Relaxed structures from a DFT study of these cases:
- an O vacancy near the interface of amorphous Al2O3 on amorphous InGaZn4O7
- an O vacancy with added H near the interface of amorphous Al2O3 on amorphous InGaZn4O7

They can include metastable forms and reference structures, such as a clean host or a free molecule. Learned potentials proposed many of the starting structures, and made any amorphous part.

A periodic cell (Al52Ga11HIn11O154Zn44, charge +3), relaxed in r2SCAN:
273
Lattice="11 0 0 0 11 0 0 0 25.5228" pbc="T T T"
Al 3.63 1.349 0.028
Zn 3.529 4.344 0.051
Zn 0.567 1.314 0.215
O 5.486 3.853 0.175
O 8.591 7.75 0.2
Al 10.706 4.542 0.357
Zn 2.258 6.98 0.421
Zn 5.112 8.647 0.438
Ga 6.651 0.499 0.525
Zn 10.54 7.882 0.453
O 7.027 9.731 0.6
In 7.596 5.822 0.707
O 3.224 8.84 0.805
Zn 8.617 2.325 1.406
O 2.997 5.571 1.432
O 6.037 7.199 1.459
O 3.92 1.907 1.683
O 10.422 1.566 1.824
O 6.868 1.38 2.122
O 7.753 3.99 2.077
O 10.863 4.447 2.148
O 0.894 7.595 2.09
In 7.761 8.451 2.149
In 5.696 3.196 2.267
Zn 4.467 6.509 2.367
Zn 1.355 5.679 2.573
O 8.721 6.6 2.586
Zn 2.376 8.902 2.634
Zn 10.694 10.899 2.761
Ga 3.054 0.967 3.032
O 9.554 9.358 2.973
O 1.669 10.693 3.013
Zn 0.332 2.764 3.18
O 4.89 4.88 3.317
Zn 10.5 7.674 3.512
In 8.947 4.812 3.647
O 3.814 7.906 3.607
O 6.967 9.598 3.669
Zn 6.324 0.613 3.833
O 2.156 2.419 3.838
O 4.403 10.981 3.792
O 5.441 2.499 4.397
O 1.958 5.47 4.439
Zn 5.255 8.986 4.422
In 3.445 3.855 4.631
Ga 8.671 10.033 4.612
O 10.204 3.376 4.727
O 10.309 0.187 4.779
Zn 5.755 5.786 4.809
O 0.967 8.415 4.821
O 9.96 6.344 5.046
Zn 2.632 7.296 5.055
Zn 1.099 10.375 5.064
O 7.684 0.464 5.343
O 7.569 5.027 5.278
O 6.379 7.412 5.553
Zn 4.329 0.595 5.658
In 0.382 4.862 5.737
O 8.939 8.684 5.848
Zn 9.424 1.604 5.869
Ga 8.155 6.892 5.897
O 2.46 0.275 6.145
O 4.649 4.693 6.068
In 6.445 3.277 6.153
O 5.044 9.796 6.197
In 10.806 8.025 6.559
O 1.82 3.606 6.663
O 3.297 7.737 6.805
Zn 1.486 1.695 6.868
Zn 6.653 10.807 6.88
O 5.42 1.487 7.054
O 8.192 2.478 7.129
Zn 5.364 8.158 7.193
Zn 2.889 9.636 7.333
O 0.584 6.215 7.412
O 10.724 1.511 7.566
O 0.864 9.45 7.568
O 8.699 6.883 7.734
Zn 4.665 5.152 7.931
O 6.223 4.053 8.213
Zn 2.341 6.868 8.192
O 6.777 9.647 8.417
Zn 4.204 1.236 8.537
Zn 9.694 2.886 8.472
Ga 1.943 3.856 8.509
O 5.578 6.788 8.521
Zn 0.084 10.871 8.574
Zn 6.945 2.314 8.7
Zn 7.274 5.668 8.74
Zn 10.235 5.779 8.86
O 3.851 10.353 8.903
O 2.591 2.196 8.972
O 3.095 5.162 9.081
In 8.344 8.498 9.129
O 8.787 4.512 9.22
O 0.379 4.056 9.424
O 9.523 10.156 9.651
O 5.668 1.432 9.925
O 2.408 7.735 9.868
Zn 5.678 10.261 10.006
O 8.558 2.078 10.076
O 10.375 7.166 10.231
O 1.138 0.028 10.251
O 7.51 7.086 10.434
Zn 5.526 7.346 10.359
In 2.833 9.678 10.637
Ga 8.504 0.364 10.713
Ga 8.381 3.788 10.903
In 2.098 1.764 10.983
Zn 3.479 5.225 11.025
Ga 1.031 7.319 10.955
O 4.739 8.904 11.205
Zn 10.773 10.014 11.298
O 7.147 10.362 11.305
Ga 5.417 2.509 11.361
O 6.62 3.921 11.381
Zn 0.331 4.439 11.36
O 3.745 3.332 11.642
O 3.409 0.396 11.842
O 9.517 4.945 11.806
Zn 8.947 6.939 11.761
O 4.88 6.196 11.927
O 1.658 5.822 11.995
O 1.146 8.835 11.997
O 9.644 0.335 12.185
O 0.618 2.68 12.159
Zn 6.396 5.352 12.734
O 9.32 8.574 12.756
Zn 4.761 7.944 12.907
Ga 10.098 1.867 13.024
Zn 7.734 9.667 13.001
O 5.617 1.665 13.106
O 8.493 2.818 13.149
Al 4.055 0.722 13.424
Zn 10.989 8.682 13.625
Zn 4.125 3.556 13.695
Zn 9.186 4.735 13.738
O 7.917 6.17 13.681
Al 2.01 6.212 13.754
O 3.05 7.655 13.842
Zn 1.412 2.873 14.147
O 6.294 8.399 14.079
O 3.114 1.943 14.206
Ga 6.982 2.454 14.169
O 6.019 4.134 14.328
O 4.172 10.168 14.33
O 2.651 4.698 14.44
O 10.98 1.497 14.536
O 10.781 4.15 14.468
O 0.545 6.916 14.493
O 7.17 10.707 14.595
Al 2.727 9.155 14.702
O 1.149 9.885 14.658
Al 7.444 7.33 14.956
Al 5.742 9.836 15.242
Al 0.264 0.143 15.541
O 7.689 1.942 15.836
Al 10.603 7.013 15.931
O 8.987 7.851 15.864
O 9.643 10.483 15.936
Al 8.045 0.238 15.997
Al 5.853 4.804 16.08
Al 10.813 3.923 16.172
O 6.576 6.451 16.185
O 4.648 3.301 16.26
Al 3.088 4.24 16.253
O 4.094 5.776 16.29
H 3.434 7.769 16.298
O 1.511 3.319 16.356
O 2.949 8.611 16.404
O 5.336 0.194 16.579
O 10.184 5.541 16.738
O 6.28 8.894 16.683
O 7.419 4.266 16.967
O 0.225 8.281 17.039
Al 9.623 9.113 17.037
O 0.866 0.584 17.051
Al 4.884 1.803 17.183
O 9.825 3.028 17.254
Al 7.969 2.625 17.527
Al 1.617 1.998 17.603
Al 8.656 5.318 17.678
O 7.737 10.903 17.732
Al 6.413 7.421 17.817
Al 1.79 8.623 17.885
O 3.301 1.532 17.96
Al 3.657 6.041 17.974
Al 6.064 10.214 17.993
O 3.001 4.454 18.117
O 6.225 2.377 18.242
O 7.848 6.622 18.541
O 5.2 6.355 18.643
O 2.475 7.157 18.55
O 9.473 9.437 18.74
O 2.242 10.029 18.796
O 8.803 1.869 19.032
O 1.062 2.832 19.044
O 5.897 8.754 19.056
Al 10.198 3.037 19.16
O 9.172 4.541 19.206
O 5.135 0.137 19.341
Al 8.94 0.128 19.282
Al 3.366 0.314 19.26
Al 5.832 3.044 19.802
Al 2.477 4.003 19.779
O 0.758 8.4 20.001
O 1.11 5.307 20.054
Al 10.014 8.47 20.093
O 4.033 3.017 20.211
O 6.555 4.62 20.198
O 10.687 0.264 20.276
Al 8.207 5.608 20.252
Al 5.292 5.826 20.326
Al 2.009 6.941 20.338
Al 1.189 10.152 20.416
O 9.377 6.956 20.52
O 3.589 5.532 20.638
Al 5.043 8.581 20.601
O 7.776 10.753 20.583
O 2.486 0.376 20.787
Al 6.136 0.277 20.918
O 10.464 3.051 20.995
O 3.309 8.271 20.954
O 6.035 2.011 21.212
O 5.919 7.149 21.27
Al 0.458 4.441 21.431
Al 10.74 1.441 21.688
O 9.565 9.163 21.665
O 5.3 9.923 21.678
Al 4.422 2.546 21.925
O 2.109 3.797 21.916
O 8.364 5.565 22.098
O 1.816 6.638 22.137
Al 9.045 7.297 22.254
O 0.989 10.007 22.334
Al 8.436 10.448 22.265
O 9.234 1.11 22.531
Al 3.267 5.311 22.522
Al 2.381 0.277 22.58
O 4.017 1.075 22.775
O 4.732 4.071 22.813
Al 2.971 8.045 22.762
O 1.103 1.59 22.896
O 6.854 0.261 23.016
O 10.754 4.83 23.002
O 7.649 7.962 23.05
O 4.215 6.796 23.148
Al 5.988 7.226 23.168
O 10.458 7.487 23.321
O 7.539 3.365 23.42
Al 8.936 4.568 23.399
Al 10.658 9.296 23.408
Al 5.087 10.507 23.424
O 3.269 9.807 23.493
Al 7.894 1.64 23.557
Al 1.64 3.228 23.727
Al 0.829 6.338 23.697
O 9.015 9.941 23.924
Al 6.04 4.214 24.044
O 2.26 5.031 24.045
O 5.749 8.842 24.14
O 6.548 5.873 24.259
O 1.964 7.826 24.252
Al 7.743 8.899 24.601
O 3.052 2.71 24.672
Al 2.15 9.554 25.032
O 5.054 0.387 25.106
O 0.415 3.131 25.085
O 0.335 9.523 25.107
O 9.08 4.698 25.173
O 8.021 1.463 25.282
O 2.191 0.316 25.488
O 0.368 6.113 25.456

A periodic cell (Al52Ga11HIn11O154Zn44, charge +3), relaxed in r2SCAN:
273
Lattice="11 0 0 0 11 0 0 0 25.5228" pbc="T T T"
O 2.181 0.322 0.002
Al 3.615 1.361 0.054
Zn 3.541 4.368 0.056
Zn 0.552 1.321 0.201
O 5.494 3.867 0.181
O 8.569 7.753 0.205
Al 10.692 4.561 0.367
Zn 2.263 6.965 0.391
Zn 10.526 7.894 0.444
Zn 5.1 8.652 0.433
Ga 6.645 0.506 0.524
O 7.008 9.737 0.614
In 7.573 5.824 0.693
O 3.214 8.836 0.804
Zn 8.616 2.334 1.41
O 2.995 5.584 1.448
O 6.029 7.203 1.465
O 3.905 1.923 1.713
O 10.421 1.575 1.834
O 6.864 1.386 2.126
O 7.752 3.997 2.084
O 0.882 7.603 2.092
In 7.753 8.454 2.149
O 10.856 4.459 2.162
In 5.696 3.199 2.268
Zn 4.465 6.515 2.373
Zn 1.35 5.701 2.573
O 8.725 6.613 2.603
Zn 2.372 8.888 2.624
Zn 10.692 10.901 2.752
Ga 3.049 0.96 3.048
O 9.548 9.365 2.977
O 1.668 10.684 3.016
Zn 0.336 2.773 3.178
O 4.898 4.883 3.323
Zn 10.484 7.668 3.502
In 8.949 4.816 3.649
O 3.808 7.904 3.62
O 6.966 9.588 3.685
Zn 6.329 0.599 3.822
O 4.408 10.97 3.788
O 2.141 2.392 3.907
O 5.425 2.492 4.41
O 1.959 5.466 4.439
Zn 5.248 8.984 4.422
In 3.456 3.864 4.626
Ga 8.679 10.027 4.616
O 10.216 3.381 4.739
O 10.323 0.182 4.785
Zn 5.767 5.784 4.818
O 0.968 8.391 4.824
Zn 1.113 10.342 5.032
O 9.956 6.346 5.061
Zn 2.64 7.285 5.072
O 7.689 0.465 5.336
O 7.576 5.014 5.288
Zn 4.348 0.605 5.648
O 6.392 7.407 5.565
In 0.384 4.884 5.747
Zn 9.417 1.616 5.841
Ga 8.166 6.889 5.909
O 8.944 8.689 5.865
O 2.466 0.266 6.116
O 4.66 4.689 6.075
In 6.446 3.27 6.16
O 5.025 9.783 6.203
Zn 1.463 1.757 6.604
In 10.812 8.024 6.565
O 1.841 3.638 6.663
O 3.31 7.702 6.828
Zn 6.66 10.783 6.865
O 5.444 1.465 7.058
O 8.201 2.466 7.136
Zn 5.384 8.141 7.203
Zn 2.937 9.628 7.295
O 0.58 6.221 7.44
O 10.775 1.564 7.491
O 0.915 9.413 7.577
O 8.712 6.87 7.747
Zn 4.663 5.135 7.941
O 6.221 4.024 8.229
Zn 2.331 6.881 8.233
O 6.801 9.607 8.389
Zn 0.167 10.928 8.44
Zn 4.218 1.209 8.531
Zn 9.718 2.884 8.454
Ga 1.957 3.825 8.515
O 5.599 6.761 8.528
Zn 6.96 2.28 8.693
Zn 7.287 5.64 8.729
Zn 10.249 5.778 8.899
O 3.903 10.316 8.878
O 2.694 2.24 9.03
O 3.088 5.163 9.09
In 8.364 8.479 9.146
O 8.801 4.492 9.216
O 0.394 4.042 9.436
O 9.569 10.175 9.551
O 5.716 1.374 9.927
O 2.389 7.701 9.943
Zn 5.723 10.23 9.978
O 1.256 0.062 10.115
O 8.621 2.038 10.086
O 10.357 7.16 10.297
Zn 5.558 7.304 10.369
O 7.534 7.067 10.452
In 2.89 9.646 10.605
Ga 8.569 0.322 10.704
Ga 8.399 3.751 10.89
In 2.169 1.762 11.002
Zn 3.509 5.174 11.013
Ga 1.013 7.305 11.044
Zn 10.903 10.055 11.032
O 4.796 8.884 11.19
O 7.238 10.268 11.256
Ga 5.441 2.459 11.355
O 6.641 3.869 11.377
Zn 0.344 4.393 11.38
O 3.778 3.293 11.65
O 3.433 0.331 11.83
O 9.528 4.885 11.814
Zn 8.927 6.885 11.817
O 4.881 6.161 11.928
O 1.054 8.878 11.998
O 1.604 5.807 12.08
O 9.752 0.198 12.171
O 0.633 2.622 12.159
Zn 6.373 5.284 12.741
Zn 4.784 7.93 12.903
Ga 10.13 1.775 12.996
Zn 7.641 9.61 13.002
O 5.62 1.607 13.099
O 8.521 2.712 13.135
O 9.172 8.391 13.06
Al 4.058 0.647 13.423
Zn 10.796 9.107 13.523
Zn 4.189 3.426 13.736
Zn 9.171 4.626 13.738
O 7.907 6.07 13.666
O 3.024 7.682 13.699
Al 2.166 6.138 13.779
O 6.306 8.362 14.088
O 3.084 1.853 14.17
Ga 7.002 2.375 14.171
Zn 1.418 2.867 14.157
O 6.063 4.056 14.323
O 4.177 10.114 14.346
O 2.728 4.588 14.388
O 10.831 4.259 14.483
O 10.948 1.523 14.568
O 1.122 9.916 14.61
O 7.141 10.701 14.592
Al 2.719 9.114 14.722
Al 7.525 7.299 14.911
O 1.065 6.795 15.11
Al 5.734 9.794 15.268
Al 0.259 0.158 15.566
H 1.741 7.395 15.638
O 7.701 1.918 15.842
O 9.027 7.833 15.889
O 9.635 10.471 15.925
Al 8.03 0.216 15.999
Al 5.877 4.792 16.055
Al 10.61 7.005 16.105
O 4.653 3.22 16.231
Al 10.825 3.927 16.184
Al 3.134 4.201 16.231
O 4.203 5.69 16.155
O 6.671 6.431 16.172
O 1.528 3.294 16.327
O 2.723 8.434 16.312
O 5.325 0.156 16.595
O 6.325 8.891 16.697
O 10.135 5.508 16.783
O 7.398 4.225 16.98
O 0.857 0.571 17.077
Al 9.585 9.135 17.079
Al 4.884 1.765 17.201
O 9.836 3.001 17.247
O 0.165 8.309 17.161
Al 7.97 2.596 17.54
Al 1.612 1.995 17.598
Al 8.595 5.305 17.691
Al 3.624 6.23 17.74
O 7.742 10.91 17.736
Al 6.421 7.424 17.799
Al 1.829 8.662 17.816
O 3.29 1.531 17.968
O 2.977 4.61 18.015
Al 6.071 10.21 18.015
O 6.22 2.351 18.258
O 5.137 6.408 18.556
O 7.816 6.613 18.566
O 2.45 7.203 18.573
O 9.432 9.451 18.784
O 2.231 10.027 18.818
O 8.811 1.876 19.046
O 1.075 2.895 19.002
O 5.906 8.762 19.069
Al 10.2 3.054 19.16
O 9.139 4.533 19.215
O 5.115 0.138 19.348
Al 8.942 0.143 19.32
Al 3.346 0.316 19.274
Al 2.488 4.107 19.661
Al 5.797 3.075 19.79
O 1.109 5.313 20.067
O 0.738 8.405 20.106
Al 10.005 8.482 20.122
O 3.991 3.075 20.158
O 6.507 4.66 20.161
Al 5.24 5.873 20.241
O 10.679 0.269 20.292
Al 8.178 5.619 20.258
Al 2.007 6.968 20.34
Al 1.181 10.145 20.437
O 9.343 6.972 20.527
O 3.563 5.559 20.641
Al 5.033 8.612 20.608
O 7.751 10.793 20.602
O 2.463 0.394 20.801
Al 6.109 0.318 20.928
O 10.496 3.043 20.99
O 3.3 8.305 20.974
O 5.963 2.048 21.206
O 5.884 7.155 21.25
Al 0.501 4.418 21.445
Al 10.739 1.439 21.707
O 9.536 9.181 21.688
O 5.288 9.952 21.69
Al 4.33 2.596 21.898
O 2.136 3.792 21.99
O 8.348 5.566 22.104
O 1.812 6.643 22.149
Al 9.024 7.301 22.26
Al 8.408 10.467 22.278
O 0.965 10.042 22.366
O 9.225 1.123 22.546
Al 3.261 5.332 22.531
Al 2.361 0.3 22.597
O 3.984 1.115 22.781
O 4.712 4.089 22.821
Al 2.957 8.065 22.768
O 1.084 1.606 22.936
O 6.831 0.297 23.027
O 10.758 4.831 23
O 7.626 7.963 23.05
O 4.2 6.822 23.165
Al 5.968 7.232 23.153
O 10.436 7.498 23.332
O 7.535 3.378 23.425
Al 8.94 4.572 23.396
Al 10.629 9.313 23.413
Al 5.066 10.538 23.43
O 3.255 9.832 23.508
Al 7.886 1.658 23.568
Al 0.814 6.353 23.694
Al 1.637 3.252 23.76
O 8.98 9.953 23.94
Al 6.029 4.222 24.032
O 2.262 5.068 24.084
O 5.741 8.863 24.142
O 6.523 5.884 24.258
O 1.937 7.854 24.253
Al 7.712 8.901 24.602
O 3.035 2.727 24.717
Al 2.13 9.568 25.04
O 5.04 0.409 25.119
O 0.401 3.149 25.107
O 0.31 9.545 25.119
O 9.07 4.711 25.174
O 8.018 1.474 25.292
O 0.352 6.13 25.461

A periodic cell (Al52Ga11HIn11O154Zn44, net moment 1 μB), relaxed in r2SCAN:
273
Lattice="11 0 0 0 11 0 0 0 25.5228" pbc="T T T"
Al 3.612 1.356 0.049
Zn 3.553 4.391 0.058
Zn 0.543 1.329 0.225
O 5.502 3.884 0.165
O 8.556 7.757 0.173
Al 10.672 4.573 0.356
Zn 2.224 6.985 0.413
Zn 5.079 8.64 0.401
Ga 6.631 0.501 0.518
Zn 10.503 7.901 0.46
O 6.995 9.732 0.591
In 7.553 5.81 0.681
O 3.198 8.855 0.799
Zn 8.609 2.301 1.432
O 2.984 5.598 1.444
O 6 7.201 1.429
O 3.945 1.874 1.704
O 10.408 1.544 1.834
O 6.863 1.365 2.123
O 7.74 3.973 2.062
O 10.844 4.462 2.142
O 0.875 7.598 2.082
In 7.741 8.445 2.136
In 5.686 3.188 2.283
Zn 4.461 6.508 2.388
O 8.673 6.579 2.543
Zn 1.347 5.68 2.593
Zn 2.364 8.894 2.651
Zn 10.719 10.889 2.808
O 9.544 9.346 2.97
O 1.675 10.678 3.036
Ga 3.053 0.95 3.06
Zn 0.326 2.766 3.174
O 4.875 4.868 3.33
Zn 10.502 7.676 3.53
In 8.937 4.807 3.634
O 3.806 7.904 3.619
O 6.963 9.578 3.675
Zn 6.337 0.598 3.839
O 2.153 2.424 3.811
O 4.419 10.963 3.796
O 5.446 2.478 4.418
Zn 5.242 8.987 4.445
O 1.945 5.464 4.454
Ga 8.669 10.012 4.624
O 10.188 3.353 4.712
In 3.422 3.844 4.679
O 10.306 0.16 4.8
Zn 5.747 5.779 4.824
O 0.963 8.395 4.823
O 9.945 6.333 5.023
Zn 2.624 7.282 5.073
Zn 1.077 10.348 5.197
O 7.563 5.018 5.271
O 7.684 0.445 5.354
O 6.378 7.408 5.566
Zn 4.368 0.63 5.655
In 0.364 4.831 5.757
Zn 9.445 1.601 5.88
Ga 8.155 6.872 5.907
O 8.937 8.669 5.864
O 2.512 0.304 6.141
O 4.666 4.685 6.087
In 6.468 3.269 6.169
O 5.038 9.799 6.221
In 10.808 8.008 6.581
O 1.871 3.594 6.656
O 3.319 7.728 6.811
Zn 1.516 1.68 6.923
Zn 6.664 10.797 6.907
O 5.456 1.478 7.082
O 8.217 2.48 7.133
Zn 5.403 8.156 7.224
Zn 2.951 9.641 7.328
O 0.596 6.211 7.418
O 0.872 9.551 7.425
O 10.742 1.5 7.581
O 8.706 6.847 7.741
Zn 4.69 5.141 7.953
O 6.246 4.041 8.224
Zn 2.374 6.824 8.186
O 6.782 9.597 8.418
Zn 9.711 2.888 8.488
Ga 1.98 3.836 8.513
O 5.595 6.772 8.547
Zn 4.233 1.211 8.56
Zn 0.11 10.858 8.61
Zn 6.974 2.316 8.733
Zn 7.297 5.64 8.805
Zn 10.238 5.745 8.87
O 3.875 10.328 8.932
O 2.607 2.164 8.98
O 3.124 5.137 9.112
In 8.377 8.479 9.145
O 8.796 4.485 9.299
O 0.395 4.037 9.391
O 9.553 10.137 9.659
O 2.375 7.762 9.816
O 5.693 1.395 9.941
Zn 5.698 10.224 10.033
O 8.565 2.05 10.063
O 10.393 7.156 10.215
O 1.159 10.992 10.281
Zn 5.55 7.317 10.392
O 7.536 7.074 10.453
Ga 8.543 0.351 10.731
In 2.852 9.639 10.676
In 2.144 1.718 11.014
Ga 8.419 3.717 11.005
Ga 1.05 7.298 10.952
Zn 3.517 5.145 11.079
O 4.761 8.863 11.249
Zn 0.379 4.403 11.33
O 7.188 10.325 11.303
Ga 5.442 2.45 11.397
O 6.625 3.885 11.375
Zn 10.775 9.988 11.381
O 3.771 3.257 11.671
O 9.585 4.935 11.821
Zn 8.991 6.934 11.766
O 3.464 0.336 11.858
O 1.708 5.786 11.939
O 4.919 6.161 11.936
O 1.184 8.803 12.008
O 9.684 0.385 12.178
O 0.684 2.675 12.16
Zn 6.43 5.312 12.744
O 9.403 8.623 12.687
O 8.502 2.776 13.032
Zn 4.779 7.887 12.966
Zn 7.775 9.631 13.005
O 5.657 1.587 13.127
Ga 10.163 1.907 13.079
Al 4.101 0.58 13.458
O 7.974 6.169 13.63
Al 1.999 6.125 13.734
Zn 0.05 8.596 13.669
Zn 4.19 3.422 13.8
Zn 9.315 4.842 13.764
O 3.054 7.538 13.858
Ga 7.051 2.418 14.138
O 6.377 8.342 14.102
Zn 1.496 2.737 14.185
O 3.183 1.792 14.255
O 6.092 4.08 14.313
O 2.631 4.57 14.334
O 0.403 6.749 14.281
O 0.171 1.239 14.402
O 4.224 10.016 14.372
O 10.658 3.811 14.459
O 7.22 10.671 14.599
O 1.264 9.656 14.824
Al 2.863 8.909 14.941
Al 7.594 7.302 14.963
Al 5.812 9.775 15.251
Al 0.357 -0.001 15.553
O 7.769 1.913 15.79
O 9.125 7.777 15.83
Al 8.12 0.208 15.988
Al 5.859 4.796 16.043
O 4.263 5.716 16.035
Al 0.019 6.797 16.017
O 9.695 10.421 15.952
O 4.594 3.264 16.193
Al 10.8 3.85 16.181
Al 3.059 4.331 16.189
O 6.752 6.41 16.206
O 1.524 3.271 16.304
H 1.541 6.025 16.311
O 5.332 0.169 16.568
O 10.063 5.444 16.627
O 3.145 8.339 16.581
O 6.421 8.925 16.702
O 7.375 4.184 16.968
Al 9.711 8.988 16.989
O 0.88 0.55 17.059
Al 4.844 1.79 17.127
O 0.315 8.238 17.081
O 9.852 2.906 17.262
Al 7.951 2.558 17.536
Al 3.544 6.491 17.492
Al 1.607 1.991 17.563
Al 8.543 5.354 17.584
O 7.738 0.033 17.735
Al 6.419 7.467 17.795
Al 1.905 8.642 17.842
O 3.282 1.533 17.947
O 3.019 4.754 17.944
Al 6.087 10.262 17.995
O 6.17 2.351 18.219
O 5.052 6.525 18.459
O 7.782 6.616 18.564
O 2.435 7.211 18.664
O 9.449 9.435 18.684
O 2.22 10.039 18.831
O 1.086 2.941 18.951
O 8.775 1.913 19.102
Al 10.186 3.077 19.128
O 9.146 4.573 19.128
O 5.935 8.818 19.066
O 5.096 0.15 19.341
Al 8.93 0.153 19.256
Al 3.333 0.338 19.263
Al 2.493 4.194 19.522
Al 5.744 3.102 19.737
O 3.941 3.115 20.102
O 6.457 4.695 20.078
O 1.114 5.306 20.085
Al 5.191 5.926 20.119
O 0.716 8.418 20.142
Al 9.987 8.509 20.076
Al 8.169 5.633 20.183
O 10.666 0.263 20.261
Al 2.005 6.972 20.363
Al 1.173 10.149 20.428
O 9.325 6.998 20.48
O 3.558 5.581 20.646
Al 5.022 8.646 20.582
O 7.744 10.805 20.563
O 2.441 0.419 20.794
Al 6.101 0.352 20.901
O 10.514 3.035 20.959
O 3.294 8.341 20.997
O 5.901 2.08 21.163
O 5.852 7.167 21.201
Al 0.55 4.372 21.442
Al 10.733 1.432 21.682
O 9.513 9.193 21.653
O 5.283 9.983 21.672
Al 4.246 2.636 21.855
O 2.175 3.764 22.039
O 8.358 5.558 22.044
O 1.82 6.646 22.159
Al 9.021 7.304 22.21
Al 8.395 10.482 22.239
O 0.938 10.073 22.364
O 9.22 1.129 22.526
Al 3.273 5.337 22.527
Al 2.34 0.319 22.593
O 3.954 1.146 22.767
O 4.705 4.092 22.811
Al 2.964 8.072 22.775
O 1.061 1.62 22.934
O 6.823 0.326 22.986
O 10.77 4.82 22.977
O 7.621 7.954 23.014
Al 5.966 7.226 23.105
O 4.203 6.829 23.167
O 10.431 7.5 23.287
O 7.538 3.381 23.396
Al 8.94 4.583 23.358
Al 10.61 9.316 23.395
Al 5.055 10.559 23.402
O 3.244 9.847 23.498
Al 7.886 1.663 23.558
Al 0.811 6.359 23.684
Al 1.637 3.262 23.782
O 8.955 9.955 23.906
Al 6.027 4.22 24.008
O 2.264 5.085 24.093
O 5.739 8.87 24.108
O 6.531 5.881 24.212
O 1.933 7.863 24.251
Al 7.694 8.894 24.573
O 3.026 2.739 24.747
Al 2.112 9.574 25.033
O 5.038 0.415 25.087
O 0.39 3.156 25.111
O 9.062 4.725 25.135
O 0.289 9.541 25.101
O 8.002 1.475 25.28
O 0.328 6.142 25.439
O 2.167 0.33 25.498
